Relaxed structures: amorphous Ga0.7Hf0.3O1.65 on 4H-SiC

The learned potential PET-MAD made the insulator by melting and quenching. DFT then relaxed each cell, the stacks only partly.

A periodic stack with two interfaces, and hydrogen caps where the channel is cut (C120Ga28H24Hf12O78Si120), relaxed in r2SCAN:
382
Lattice="9.2284 5.328 0 -9.2284 5.328 0 0 0 45.2396" pbc="T T T"
Si 0.01 0.026 0.03
Si -4.622 2.677 -0.002
Si -1.525 2.699 0.016
Si 1.559 2.696 0.034
Si -3.05 5.357 0.022
Si -4.601 7.995 -0.002
Si -6.159 5.344 0.06
C -3.072 1.804 0.595
C 0.012 1.812 0.636
C 3.079 1.792 0.623
C -7.687 4.453 0.643
C -4.606 4.458 0.609
C -1.524 4.46 0.635
C 1.544 4.458 0.633
C 4.625 4.453 0.584
C 7.704 4.454 0.621
C -0.006 7.111 0.572
C 3.076 7.126 0.624
C -3.083 7.118 0.65
Si -3.077 1.781 2.503
Si 0.002 1.785 2.522
Si 3.077 1.778 2.525
Si -4.612 4.441 2.514
Si -1.533 4.444 2.519
Si 1.537 4.443 2.518
Si 4.619 4.44 2.494
Si -3.077 7.108 2.519
Si -0.001 7.104 2.49
Si 3.076 7.106 2.508
Si -1.536 9.767 2.504
Si 1.537 9.766 2.523
C -1.538 0.888 3.142
C 1.538 0.888 3.142
C -6.152 3.552 3.142
C -3.076 3.552 3.142
C 0 3.552 3.142
C 3.076 3.552 3.142
C 6.152 3.552 3.142
C -4.614 6.216 3.142
C -1.538 6.216 3.142
C 1.538 6.216 3.142
C 4.614 6.216 3.142
C 0 8.88 3.142
Si -1.538 0.888 5.036
Si 1.538 0.888 5.036
Si -6.152 3.552 5.036
Si -3.076 3.552 5.036
Si 0 3.552 5.036
Si 3.076 3.552 5.036
Si 6.152 3.552 5.036
Si -4.614 6.216 5.036
Si -1.538 6.216 5.036
Si 1.538 6.216 5.036
Si 4.614 6.216 5.036
Si 0 8.88 5.036
C -3.076 1.776 5.666
C 0 1.776 5.666
C 3.076 1.776 5.666
C -7.69 4.44 5.666
C -4.614 4.44 5.666
C -1.538 4.44 5.666
C 1.538 4.44 5.666
C 4.614 4.44 5.666
C 7.69 4.44 5.666
C -3.076 7.104 5.666
C 0 7.104 5.666
C 3.076 7.104 5.666
Si -3.076 1.776 7.554
Si 0 1.776 7.554
Si 3.076 1.776 7.554
Si -7.69 4.44 7.554
Si -4.614 4.44 7.554
Si -1.538 4.44 7.554
Si 1.538 4.44 7.554
Si 4.614 4.44 7.554
Si 7.69 4.44 7.554
Si -3.076 7.104 7.554
Si 0 7.104 7.554
Si 3.076 7.104 7.554
C 0 0 8.178
C -4.614 2.664 8.178
C -1.538 2.664 8.178
C 1.538 2.664 8.178
C 4.614 2.664 8.178
C -6.152 5.328 8.178
C -3.076 5.328 8.178
C 0 5.328 8.178
C 3.076 5.328 8.178
C 6.152 5.328 8.178
C -1.538 7.992 8.178
C 1.538 7.992 8.178
Si 0 0 10.071
Si -4.614 2.664 10.071
Si -1.538 2.664 10.071
Si 1.538 2.664 10.071
Si 4.614 2.664 10.071
Si -6.152 5.328 10.071
Si -3.076 5.328 10.071
Si 0 5.328 10.071
Si 3.076 5.328 10.071
Si 6.152 5.328 10.071
Si -1.538 7.992 10.071
Si 1.538 7.992 10.071
C -3.076 1.776 10.702
C 0 1.776 10.702
C 3.076 1.776 10.702
C -7.69 4.44 10.702
C -4.614 4.44 10.702
C -1.538 4.44 10.702
C 1.538 4.44 10.702
C 4.614 4.44 10.702
C 7.69 4.44 10.702
C -3.076 7.104 10.702
C 0 7.104 10.702
C 3.076 7.104 10.702
H -3.076 1.776 11.772
H 0 1.776 11.772
H 3.076 1.776 11.772
H -7.69 4.44 11.772
H -4.614 4.44 11.772
H -1.538 4.44 11.772
H 1.538 4.44 11.772
H 4.614 4.44 11.772
H 7.69 4.44 11.772
H -3.076 7.104 11.772
H 0 7.104 11.772
H 3.076 7.104 11.772
H -3.076 1.776 15.632
H 0 1.776 15.632
H 3.076 1.776 15.632
H -7.69 4.44 15.632
H -4.614 4.44 15.632
H -1.538 4.44 15.632
H 1.538 4.44 15.632
H 4.614 4.44 15.632
H 7.69 4.44 15.632
H -3.076 7.104 15.632
H 0 7.104 15.632
H 3.076 7.104 15.632
C -3.076 1.776 16.702
C 0 1.776 16.702
C 3.076 1.776 16.702
C -7.69 4.44 16.702
C -4.614 4.44 16.702
C -1.538 4.44 16.702
C 1.538 4.44 16.702
C 4.614 4.44 16.702
C 7.69 4.44 16.702
C -3.076 7.104 16.702
C 0 7.104 16.702
C 3.076 7.104 16.702
Si 0 0 17.333
Si -4.614 2.664 17.333
Si -1.538 2.664 17.333
Si 1.538 2.664 17.333
Si 4.614 2.664 17.333
Si -6.152 5.328 17.333
Si -3.076 5.328 17.333
Si 0 5.328 17.333
Si 3.076 5.328 17.333
Si 6.152 5.328 17.333
Si -1.538 7.992 17.333
Si 1.538 7.992 17.333
C 0 0 19.227
C -4.614 2.664 19.227
C -1.538 2.664 19.227
C 1.538 2.664 19.227
C 4.614 2.664 19.227
C -6.152 5.328 19.227
C -3.076 5.328 19.227
C 0 5.328 19.227
C 3.076 5.328 19.227
C 6.152 5.328 19.227
C -1.538 7.992 19.227
C 1.538 7.992 19.227
Si -3.076 1.776 19.85
Si 0 1.776 19.85
Si 3.076 1.776 19.85
Si -7.69 4.44 19.85
Si -4.614 4.44 19.85
Si -1.538 4.44 19.85
Si 1.538 4.44 19.85
Si 4.614 4.44 19.85
Si 7.69 4.44 19.85
Si -3.076 7.104 19.85
Si 0 7.104 19.85
Si 3.076 7.104 19.85
C -3.076 1.776 21.738
C 0 1.776 21.738
C 3.076 1.776 21.738
C -7.69 4.44 21.738
C -4.614 4.44 21.738
C -1.538 4.44 21.738
C 1.538 4.44 21.738
C 4.614 4.44 21.738
C 7.69 4.44 21.738
C -3.076 7.104 21.738
C 0 7.104 21.738
C 3.076 7.104 21.738
Si -1.538 0.888 22.369
Si 1.538 0.888 22.369
Si -6.152 3.552 22.369
Si -3.076 3.552 22.369
Si 0 3.552 22.369
Si 3.076 3.552 22.369
Si 6.152 3.552 22.369
Si -4.614 6.216 22.369
Si -1.538 6.216 22.369
Si 1.538 6.216 22.369
Si 4.614 6.216 22.369
Si 0 8.88 22.369
C -1.538 0.888 24.262
C 1.538 0.888 24.262
C -6.152 3.552 24.262
C -3.076 3.552 24.262
C 0 3.552 24.262
C 3.076 3.552 24.262
C 6.152 3.552 24.262
C -4.614 6.216 24.262
C -1.538 6.216 24.262
C 1.538 6.216 24.262
C 4.614 6.216 24.262
C 0 8.88 24.262
Si -0.002 1.772 24.887
Si -4.616 4.435 24.895
Si -1.544 4.434 24.92
Si 1.542 4.432 24.878
Si 4.614 4.437 24.884
Si -6.154 7.099 24.904
Si -3.077 7.096 24.882
Si 0.008 7.1 24.875
Si 3.074 7.094 24.912
Si 6.149 7.1 24.905
Si -1.537 9.765 24.905
Si 1.539 9.765 24.883
C 1.545 4.401 26.748
C 0.021 7.079 26.749
C -0.005 1.753 26.758
C -4.629 4.415 26.778
C 4.617 4.415 26.752
C -6.154 7.082 26.824
C -3.076 7.073 26.767
C 3.062 7.064 26.829
C 6.137 7.083 26.788
C -1.533 9.742 26.823
C 1.538 9.75 26.758
C -1.552 4.418 26.867
Si 1.518 2.638 27.388
Si -6.17 5.29 27.42
Si -3.124 5.306 27.418
Si 0.036 5.299 27.366
Si 3.081 5.262 27.411
Si 6.136 5.311 27.422
Si -1.517 7.938 27.351
Si -4.601 7.98 27.384
Si 1.534 7.994 27.403
Si 4.602 7.962 27.439
Si 0.019 10.644 27.389
Si -1.551 2.595 27.455
O 3.096 5.011 29.049
O 6.009 5.257 29.036
O -9.061 5.418 29.032
O 0.273 5.352 28.996
O -1.455 7.677 28.986
O -4.441 7.999 29.031
O -1.515 2.416 29.06
O -4.685 2.708 29.051
O 1.405 2.675 29.054
O -6.213 5.156 29.07
O -3.372 5.409 29.114
O 1.39 8.122 29.064
Ga -2.965 7.094 29.937
Ga -0.065 1.855 30.044
Ga -4.77 4.241 30.008
Ga 1.531 4.264 30.143
Hf 4.781 4.446 30.35
Hf 0.181 6.995 30.323
Ga 1.319 9.844 30.3
O -0.108 3.497 31.069
O -1.617 6.198 31.193
O -3.152 8.432 31.21
O 3.031 3.739 31.3
O 0.618 0.69 31.408
O -3.503 3.689 31.405
O -6.245 4.274 31.393
O 1.457 5.856 31.351
O 0.106 8.652 31.366
Ga -1.7 4.301 31.621
O 4.523 5.984 31.712
Hf 4.764 7.726 32.749
Hf 2.755 5.103 32.77
Hf -1.712 7.905 32.805
Ga -6.388 5.152 33.027
Ga 8.956 5.481 32.976
O 7.569 4.447 33.363
O -1.732 4.153 33.465
O -6.291 6.94 33.669
O -3.237 7.098 33.66
O -5.176 4.024 33.849
O -0.333 6.808 33.772
O -0.418 1.791 33.868
O 1.28 4.229 33.876
O -7.965 4.885 33.945
O 3.293 6.723 33.883
Ga 1.282 2.418 34.22
O 4.055 4.183 34.221
Ga -0.378 5.125 34.319
O 5.832 7.133 34.308
Ga -4.702 7.711 34.41
Ga -1.863 2.779 34.895
Hf 4.395 5.859 35.491
Ga -4.993 3.756 35.664
O -0.617 3.982 35.792
Ga -7.918 5.23 35.775
O -3.27 4.234 35.931
O 1.336 1.797 36.044
O -4.434 7.158 36.216
O -0.257 9.753 36.279
O -6.46 4.462 36.546
O 5.74 4.739 36.457
O -1.546 1.703 36.555
O -1.398 6.773 36.626
O 3.993 7.498 36.641
O 3.053 4.791 36.776
Ga 7.418 5.256 36.937
Ga 0.02 2.774 37.05
Hf -2.877 5.72 37.196
Ga -0.408 8.147 37.227
Hf 4.101 3.172 37.531
O 1.248 7.465 37.531
Ga 1.847 5.751 37.872
O 0.704 4.394 38.222
Hf 2.983 8.573 38.369
O -1.543 9.232 38.364
O 2.824 2.102 38.512
O -4.642 4.417 38.633
O -0.117 2.11 38.849
O -2.002 4.721 38.841
O -3.509 6.987 38.776
O -7.616 4.538 39.007
O 4.802 4.204 39.116
O 2.982 6.553 39.161
Hf 1.503 1.084 39.444
Ga -2.842 8.567 39.483
Ga -0.499 3.916 39.556
Hf -3.63 5.191 40.206
Ga 3.763 5.272 40.267
O -5.662 3.437 41.121
O 2.485 4.294 41.071
O 7.997 6 41.203
O 5.138 6.085 41.188
O -2.916 3.619 41.337
O -1.987 6.035 41.304
O -2.82 8.724 41.281
O 1.719 1.31 41.404
O -0.198 3.675 41.368
O -4.635 6.462 41.406
Ga -4.196 2.448 41.816
Ga 6.597 5.084 41.927
Hf -0.116 1.68 42.376
Ga -1.581 4.566 42.474
Ga -5.998 6.958 42.546
Ga -2.949 7.185 42.486
Ga 1.648 4.555 42.644
Ga 2.839 8.998 42.769
O 0.049 5.161 43.539
O 1.664 2.732 43.557
O -4.777 2.792 43.574
O -1.414 2.796 43.593
O -6.204 5.36 43.605
O -2.906 5.403 43.627
O 2.953 5.377 43.614
O 6.208 5.486 43.616
O -4.634 7.82 43.575
O -1.73 8.017 43.603
O 1.53 8.11 43.587
O 0.064 0.208 43.659
Si 0.013 5.332 45.22
Si 6.179 5.346 45.211
Si 3.077 5.358 45.222
Si -1.565 8.011 45.199
Si 1.527 8.011 45.219

A periodic stack with two interfaces, and hydrogen caps where the channel is cut (C120Ga28H24Hf12O78Si120), relaxed in r2SCAN:
382
Lattice="9.2284 5.328 0 -9.2284 5.328 0 0 0 45.0718" pbc="T T T"
Si 1.569 2.646 0.004
Si -6.149 5.317 0.028
Si 3.109 5.318 0.02
Si -4.609 7.944 0.045
Si 6.176 5.344 0.051
Si -3.071 5.367 0.094
C -0.003 7.127 0.535
C -3.069 1.802 0.615
C -0.015 1.793 0.584
C -4.611 4.448 0.646
C 1.553 4.438 0.597
C 4.64 4.432 0.618
C -1.517 4.454 0.615
C 7.707 4.452 0.602
C 3.089 7.103 0.623
C 1.523 9.753 0.577
C -6.154 7.085 0.669
C -3.058 7.12 0.689
Si -3.074 1.783 2.515
Si -0.006 1.778 2.498
Si -4.617 4.441 2.525
Si -1.529 4.439 2.514
Si 1.541 4.439 2.501
Si 4.62 4.438 2.515
Si -6.152 7.097 2.53
Si -3.07 7.109 2.535
Si -0.001 7.111 2.471
Si 3.076 7.105 2.508
Si -1.531 9.766 2.503
Si 1.53 9.76 2.493
C -1.538 0.888 3.142
C 1.538 0.888 3.142
C -6.152 3.552 3.142
C -3.076 3.552 3.142
C 0 3.552 3.142
C 3.076 3.552 3.142
C 6.152 3.552 3.142
C -4.614 6.216 3.142
C -1.538 6.216 3.142
C 1.538 6.216 3.142
C 4.614 6.216 3.142
C 0 8.88 3.142
Si -1.538 0.888 5.036
Si 1.538 0.888 5.036
Si -6.152 3.552 5.036
Si -3.076 3.552 5.036
Si 0 3.552 5.036
Si 3.076 3.552 5.036
Si 6.152 3.552 5.036
Si -4.614 6.216 5.036
Si -1.538 6.216 5.036
Si 1.538 6.216 5.036
Si 4.614 6.216 5.036
Si 0 8.88 5.036
C -3.076 1.776 5.666
C 0 1.776 5.666
C 3.076 1.776 5.666
C -7.69 4.44 5.666
C -4.614 4.44 5.666
C -1.538 4.44 5.666
C 1.538 4.44 5.666
C 4.614 4.44 5.666
C 7.69 4.44 5.666
C -3.076 7.104 5.666
C 0 7.104 5.666
C 3.076 7.104 5.666
Si -3.076 1.776 7.554
Si 0 1.776 7.554
Si 3.076 1.776 7.554
Si -7.69 4.44 7.554
Si -4.614 4.44 7.554
Si -1.538 4.44 7.554
Si 1.538 4.44 7.554
Si 4.614 4.44 7.554
Si 7.69 4.44 7.554
Si -3.076 7.104 7.554
Si 0 7.104 7.554
Si 3.076 7.104 7.554
C 0 0 8.178
C -4.614 2.664 8.178
C -1.538 2.664 8.178
C 1.538 2.664 8.178
C 4.614 2.664 8.178
C -6.152 5.328 8.178
C -3.076 5.328 8.178
C 0 5.328 8.178
C 3.076 5.328 8.178
C 6.152 5.328 8.178
C -1.538 7.992 8.178
C 1.538 7.992 8.178
Si 0 0 10.071
Si -4.614 2.664 10.071
Si -1.538 2.664 10.071
Si 1.538 2.664 10.071
Si 4.614 2.664 10.071
Si -6.152 5.328 10.071
Si -3.076 5.328 10.071
Si 0 5.328 10.071
Si 3.076 5.328 10.071
Si 6.152 5.328 10.071
Si -1.538 7.992 10.071
Si 1.538 7.992 10.071
C -3.076 1.776 10.702
C 0 1.776 10.702
C 3.076 1.776 10.702
C -7.69 4.44 10.702
C -4.614 4.44 10.702
C -1.538 4.44 10.702
C 1.538 4.44 10.702
C 4.614 4.44 10.702
C 7.69 4.44 10.702
C -3.076 7.104 10.702
C 0 7.104 10.702
C 3.076 7.104 10.702
H -3.076 1.776 11.772
H 0 1.776 11.772
H 3.076 1.776 11.772
H -7.69 4.44 11.772
H -4.614 4.44 11.772
H -1.538 4.44 11.772
H 1.538 4.44 11.772
H 4.614 4.44 11.772
H 7.69 4.44 11.772
H -3.076 7.104 11.772
H 0 7.104 11.772
H 3.076 7.104 11.772
H -3.076 1.776 15.632
H 0 1.776 15.632
H 3.076 1.776 15.632
H -7.69 4.44 15.632
H -4.614 4.44 15.632
H -1.538 4.44 15.632
H 1.538 4.44 15.632
H 4.614 4.44 15.632
H 7.69 4.44 15.632
H -3.076 7.104 15.632
H 0 7.104 15.632
H 3.076 7.104 15.632
C -3.076 1.776 16.702
C 0 1.776 16.702
C 3.076 1.776 16.702
C -7.69 4.44 16.702
C -4.614 4.44 16.702
C -1.538 4.44 16.702
C 1.538 4.44 16.702
C 4.614 4.44 16.702
C 7.69 4.44 16.702
C -3.076 7.104 16.702
C 0 7.104 16.702
C 3.076 7.104 16.702
Si 0 0 17.333
Si -4.614 2.664 17.333
Si -1.538 2.664 17.333
Si 1.538 2.664 17.333
Si 4.614 2.664 17.333
Si -6.152 5.328 17.333
Si -3.076 5.328 17.333
Si 0 5.328 17.333
Si 3.076 5.328 17.333
Si 6.152 5.328 17.333
Si -1.538 7.992 17.333
Si 1.538 7.992 17.333
C 0 0 19.227
C -4.614 2.664 19.227
C -1.538 2.664 19.227
C 1.538 2.664 19.227
C 4.614 2.664 19.227
C -6.152 5.328 19.227
C -3.076 5.328 19.227
C 0 5.328 19.227
C 3.076 5.328 19.227
C 6.152 5.328 19.227
C -1.538 7.992 19.227
C 1.538 7.992 19.227
Si -3.076 1.776 19.85
Si 0 1.776 19.85
Si 3.076 1.776 19.85
Si -7.69 4.44 19.85
Si -4.614 4.44 19.85
Si -1.538 4.44 19.85
Si 1.538 4.44 19.85
Si 4.614 4.44 19.85
Si 7.69 4.44 19.85
Si -3.076 7.104 19.85
Si 0 7.104 19.85
Si 3.076 7.104 19.85
C -3.076 1.776 21.738
C 0 1.776 21.738
C 3.076 1.776 21.738
C -7.69 4.44 21.738
C -4.614 4.44 21.738
C -1.538 4.44 21.738
C 1.538 4.44 21.738
C 4.614 4.44 21.738
C 7.69 4.44 21.738
C -3.076 7.104 21.738
C 0 7.104 21.738
C 3.076 7.104 21.738
Si -1.538 0.888 22.369
Si 1.538 0.888 22.369
Si -6.152 3.552 22.369
Si -3.076 3.552 22.369
Si 0 3.552 22.369
Si 3.076 3.552 22.369
Si 6.152 3.552 22.369
Si -4.614 6.216 22.369
Si -1.538 6.216 22.369
Si 1.538 6.216 22.369
Si 4.614 6.216 22.369
Si 0 8.88 22.369
C -1.538 0.888 24.262
C 1.538 0.888 24.262
C -6.152 3.552 24.262
C -3.076 3.552 24.262
C 0 3.552 24.262
C 3.076 3.552 24.262
C 6.152 3.552 24.262
C -4.614 6.216 24.262
C -1.538 6.216 24.262
C 1.538 6.216 24.262
C 4.614 6.216 24.262
C 0 8.88 24.262
Si -3.077 1.779 24.921
Si 0.003 1.774 24.885
Si -7.683 4.437 24.903
Si -4.618 4.436 24.903
Si -1.542 4.435 24.904
Si 1.535 4.435 24.888
Si 4.608 4.436 24.899
Si 7.688 4.44 24.888
Si -6.155 7.097 24.889
Si -3.081 7.106 24.89
Si 0.002 7.105 24.874
Si 3.079 7.101 24.893
C -0.001 7.104 26.749
C -3.08 1.78 26.842
C 0.014 1.761 26.753
C -4.626 4.432 26.811
C -1.554 4.43 26.808
C 1.52 4.428 26.779
C 4.585 4.426 26.791
C 7.681 4.435 26.766
C -6.162 7.084 26.784
C -3.093 7.106 26.787
C 3.076 7.094 26.783
C 1.555 9.752 26.807
Si -1.535 7.99 27.34
Si 1.539 2.647 27.367
Si 4.578 2.656 27.411
Si -3.088 5.326 27.41
Si -0.021 5.334 27.372
Si 3.05 5.321 27.414
Si 6.134 5.308 27.419
Si 1.536 7.972 27.398
Si 4.59 7.985 27.434
Si 0.001 10.638 27.387
Si -1.497 2.641 27.456
Si -6.155 5.327 27.46
O 6.059 5.211 29.003
O 0.013 5.422 29.015
O -1.512 7.859 28.997
O 0.053 10.617 28.988
O -1.266 2.603 29.059
O 1.634 2.662 29.055
O -3.21 5.4 29.06
O 2.906 5.372 29.052
O 1.527 7.844 29.052
O -4.716 7.871 29.077
O 4.388 8.081 29.12
O -6.025 5.412 29.152
Ga -4.552 4.447 30.035
Ga -0.233 1.369 30.064
Ga 0.028 7.195 30.081
Ga 3.001 6.958 30.161
Ga 2.976 1.738 30.342
Hf -3.084 7.367 30.285
Hf 1.21 4.329 30.363
Ga 6.032 5.305 30.779
O 1.424 6.172 31.091
O 1.342 1.122 31.216
O 7.528 6.303 31.196
O -4.604 6.213 31.274
O -1.5 6.464 31.251
O -0.153 3.331 31.409
O 2.826 3.55 31.38
O 6.074 3.605 31.44
O 4.371 6.016 31.4
O -0.049 8.652 31.397
O -3.449 3.891 31.466
O 3.049 8.374 31.529
Hf -1.93 2.768 32.159
Ga 1.479 8.915 32.413
Ga 3.544 4.739 32.663
Ga -0.947 7.544 32.681
Ga 4.144 7.536 32.918
Ga 0.958 1.283 33.044
Hf -3.605 5.372 33.052
O 5.895 6.97 33.33
O -1.778 4.273 33.581
O -7.472 5.028 33.565
O -2.468 7.098 33.614
O -0.794 1.629 33.712
O -4.829 3.923 33.714
O 3.017 6.247 33.702
O 0.624 7.692 33.65
O 1.486 2.855 33.944
O 4.236 3.728 34.081
O -4.957 6.437 34.252
Ga -0.182 3.684 34.511
Ga 6.915 6.14 34.626
Ga -3.412 8.282 34.659
Ga 3.017 2.532 34.99
O 7.024 4.346 35.017
Ga -5.983 4.901 34.988
Hf 1.487 6.932 35.352
O 0.437 5.154 35.519
O 2.775 8.547 35.653
O -0.69 2.965 36.11
O -6.752 6.29 36.086
O 6.235 6.904 36.226
O -4.256 4.5 36.341
O -3.169 7.583 36.407
O 0.12 7.797 36.481
O 3.1 3.367 36.711
O 3.027 6.297 36.678
Hf 4.468 7.859 36.674
Hf -1.43 8.792 37.011
Ga -3.49 5.904 37.208
Ga -1.335 1.69 37.309
Ga -0.443 4.413 37.26
O 8.312 5.307 37.379
Ga 2.863 1.772 37.695
Ga 2.646 4.863 37.757
O -1.825 5.508 37.93
O 0.887 4.952 38.43
O -4.917 6.149 38.517
O -0.832 2.87 38.591
O 4.622 7.831 38.584
O -1.633 8.15 38.858
O 2.129 2.604 39.133
O 3.869 4.926 39.176
Hf -1.089 6.486 39.715
Ga 4.568 6.562 39.83
Ga 0.457 3.349 39.887
Ga -5.274 5.411 40.207
Ga 3.413 3.48 40.438
O -0.934 4.497 40.681
O 0.517 6.948 40.702
O -4.18 4.193 41.044
O -6.766 4.552 41.027
O 6.091 6.48 41.011
O 0.129 1.663 41.104
O 1.805 4.205 41.101
O -2.59 6.523 41.14
O -5.734 6.997 41.127
O 3.449 6.808 41.348
O 4.986 3.971 41.424
Hf -2.478 4.536 41.936
Hf 1.475 5.969 42.07
Hf -1.474 1.122 42.167
Hf -7.38 6.337 42.152
Ga -3.292 7.864 42.326
Ga 3.272 8.698 42.29
Ga 4.717 5.621 42.361
O -0.049 0.159 43.34
O -1.662 2.771 43.301
O 1.764 7.845 43.314
O -4.594 2.712 43.421
O 3.172 5.327 43.437
O 0.093 5.352 43.389
O -1.778 8.119 43.373
O 1.641 2.449 43.467
O -6.251 5.171 43.456
O 6.251 5.478 43.454
O -4.64 7.771 43.529
O -3.023 5.412 43.554
Si -0.003 0.012 45.03
Si 0.019 5.341 45.027
Si -1.584 8.012 44.986
Si 1.571 7.97 44.982
Si -4.613 2.685 45.065
Si -1.552 2.708 45.05
